Relaxed surfaces of CaAu2Si (Pnma)

Miller indices refer to the conventional cell with roughly a = 7.7 Å, b = 7.3 Å, c = 5.8 Å. A slab's termination, or an adsorbate's site, needn't be the most stable one. Unless it was free, the lattice is the bulk crystal's, which may come from another functional.

A (110) slab (16 Au, 8 Ca and 8 Si atoms), relaxed in r2SCAN with the first 16 atoms held:
32
Lattice="5.658 0 0 0 10.5463 0 0 0 24.1308" pbc="T T F"
Si 3.602 7.811 10.125
Au 5.135 9.891 10.179
Ca 3.588 2.012 10.588
Au 3.352 5.05 10.671
Au 0.523 3.862 10.844
Ca 0.759 6.9 10.927
Au 2.306 9.568 11.336
Si 0.773 1.101 11.39
Si 4.885 4.84 12.741
Au 3.352 6.92 12.795
Ca 4.9 9.588 13.203
Au 5.135 2.08 13.286
Au 2.306 0.891 13.46
Ca 2.07 3.929 13.543
Au 0.523 6.597 13.952
Si 2.056 8.677 14.005
Si 4.817 0.191 7.666
Au 3.291 2.102 7.772
Ca 4.831 4.999 7.949
Au 5.09 8.038 8.066
Ca 2.015 9.684 8.103
Au 1.927 6.551 8.27
Au 0.536 1.965 8.664
Si 2.022 4.077 8.74
Si 3.636 1.865 15.39
Au 5.122 3.977 15.467
Au 3.731 9.936 15.861
Ca 3.643 6.804 16.028
Au 0.568 8.45 16.064
Ca 0.827 0.942 16.182
Au 2.367 3.839 16.359
Si 0.841 5.751 16.464

A (211) slab (32 Au, 16 Ca and 16 Si atoms), relaxed in r2SCAN:
64
Lattice="8.9764 0 0 -1.8436 11.8253 0 0 0 26.8536" pbc="T T F"
Si 5.653 9.982 7.963
Au 1.769 1.276 8.109
Ca 3.372 7.958 8.344
Au 3.571 11.175 8.264
Au -1.041 10.526 8.49
Si 1.139 3.6 8.594
Ca 4.422 2.225 8.824
Au 7.648 4.299 8.786
Au 0.839 6.119 8.847
Ca 7.965 1.153 9.05
Ca 7.13 7.534 9.223
Si 1.333 11.228 9.219
Au 3.255 4.845 9.406
Au 0.938 8.859 9.719
Si 5.627 4.808 10.009
Au 5.398 9.944 10.462
Au 1.768 2.495 10.766
Si 1.917 6.932 10.982
Au 4.401 7.052 11.042
Au 3.932 0.699 11.444
Au 6.167 2.783 11.485
Ca -0.191 4.645 11.486
Ca -0.84 10.847 11.534
Si 6.503 0.3 11.62
Au -0.437 7.796 12.117
Ca 2.771 9.658 12.06
Si 6.188 8.359 12.269
Au 8.573 1.537 12.473
Ca 3.683 4.236 12.475
Au 6.283 5.937 12.896
Si 2.063 1.591 13.068
Au 1.745 6.586 13.437
Au 5.388 10.539 13.416
Si 6.913 3.708 13.785
Au 0.85 11.187 13.957
Ca 5.294 1.063 14.379
Au 0.404 3.762 14.381
Si 0.944 8.765 14.585
Au -1.407 9.329 14.737
Ca 4.362 7.466 14.794
Si 2.474 4.999 15.234
Ca 7.973 6.277 15.319
Ca 0.191 0.653 15.368
Au 2.809 2.516 15.369
Au 5.045 4.6 15.41
Au 2.732 10.072 15.811
Si 5.216 10.193 15.871
Au 7.209 2.804 16.088
Au 1.735 7.18 16.392
Si 3.35 0.491 16.845
Au 6.195 8.265 17.135
Au 5.722 0.454 17.448
Si 5.8 5.896 17.634
Ca 0.003 9.59 17.63
Ca 1.011 4.146 17.804
Ca 4.555 3.074 18.03
Au 6.294 11.005 18.006
Au 1.329 1 18.068
Si 7.837 1.699 18.26
Au -0.802 6.599 18.364
Ca 3.761 9.167 18.51
Au 3.561 5.95 18.59
Au 7.208 4.023 18.745
Si 1.48 7.142 18.891

A (301) slab (40 Au, 20 Ca and 20 Si atoms), relaxed in r2SCAN:
80
Lattice="6.9687 0 0 0 18.7292 0 0 0 27.7022" pbc="T T F"
Si 1.742 1.369 7.294
Au 3.832 2.365 7.916
Au 6.621 2.365 7.916
Ca 1.742 15.479 7.991
Si 5.227 16.74 7.996
Au 0.291 18.164 7.953
Au 3.194 18.164 7.953
Ca 1.742 4.466 8.501
Si 5.227 3.81 9.545
Ca 5.227 0.592 9.915
Si 1.742 7.307 10.093
Ca 1.742 10.383 10.141
Si 5.227 11.626 10.143
Au 3.835 16.104 10.075
Au 6.618 16.104 10.075
Au 3.789 5.841 10.221
Au 6.664 5.841 10.221
Au 0.295 13.07 10.249
Au 3.189 13.07 10.249
Ca 5.227 8.561 10.276
Au 0.323 2.833 10.738
Au 3.161 2.833 10.738
Ca 1.742 18.255 10.729
Si 1.742 15.07 10.955
Ca 5.227 14.141 12.184
Si 5.227 17.263 12.156
Au 3.832 10.911 12.298
Au 6.621 10.911 12.298
Ca 1.742 5.15 12.451
Au 0.325 7.936 12.482
Au 3.159 7.936 12.482
Si 5.227 6.555 12.617
Si 1.742 1.977 12.666
Au 3.811 0.596 12.754
Au 6.643 0.596 12.754
Ca 5.227 3.509 12.775
Au 0.332 16.284 13.064
Au 3.152 16.284 13.064
Si 1.742 9.956 13.239
Ca 1.742 13.015 13.242
Ca 5.227 9.06 14.46
Si 5.227 12.119 14.463
Au 3.817 5.791 14.638
Au 6.637 5.791 14.638
Au 0.326 2.75 14.948
Au 3.158 2.75 14.948
Ca 1.742 18.566 14.928
Si 5.227 1.369 15.036
Si 1.742 15.52 15.086
Au 3.81 14.139 15.22
Au 6.644 14.139 15.22
Ca 5.227 16.925 15.252
Au 0.348 11.164 15.405
Au 3.137 11.164 15.405
Si 1.742 4.812 15.547
Ca 1.742 7.934 15.518
Si 5.227 7.005 16.747
Au 3.807 0.512 16.964
Au 6.646 0.512 16.964
Ca 5.227 3.819 16.974
Ca 1.742 13.514 17.426
Au 3.779 9.004 17.453
Au 6.674 9.004 17.453
Au 0.304 16.234 17.481
Au 3.18 16.234 17.481
Au 0.351 5.97 17.627
Au 3.133 5.97 17.627
Si 1.742 10.449 17.56
Ca 5.227 11.692 17.561
Si 5.227 14.768 17.61
Ca 1.742 2.754 17.787
Si 1.742 18.265 18.157
Ca 5.227 17.608 19.202
Au 3.775 3.91 19.749
Au 6.678 3.91 19.749
Si 1.742 5.334 19.706
Ca 5.227 6.596 19.712
Au 0.348 0.981 19.786
Au 3.137 0.981 19.786
Si 5.227 1.976 20.408
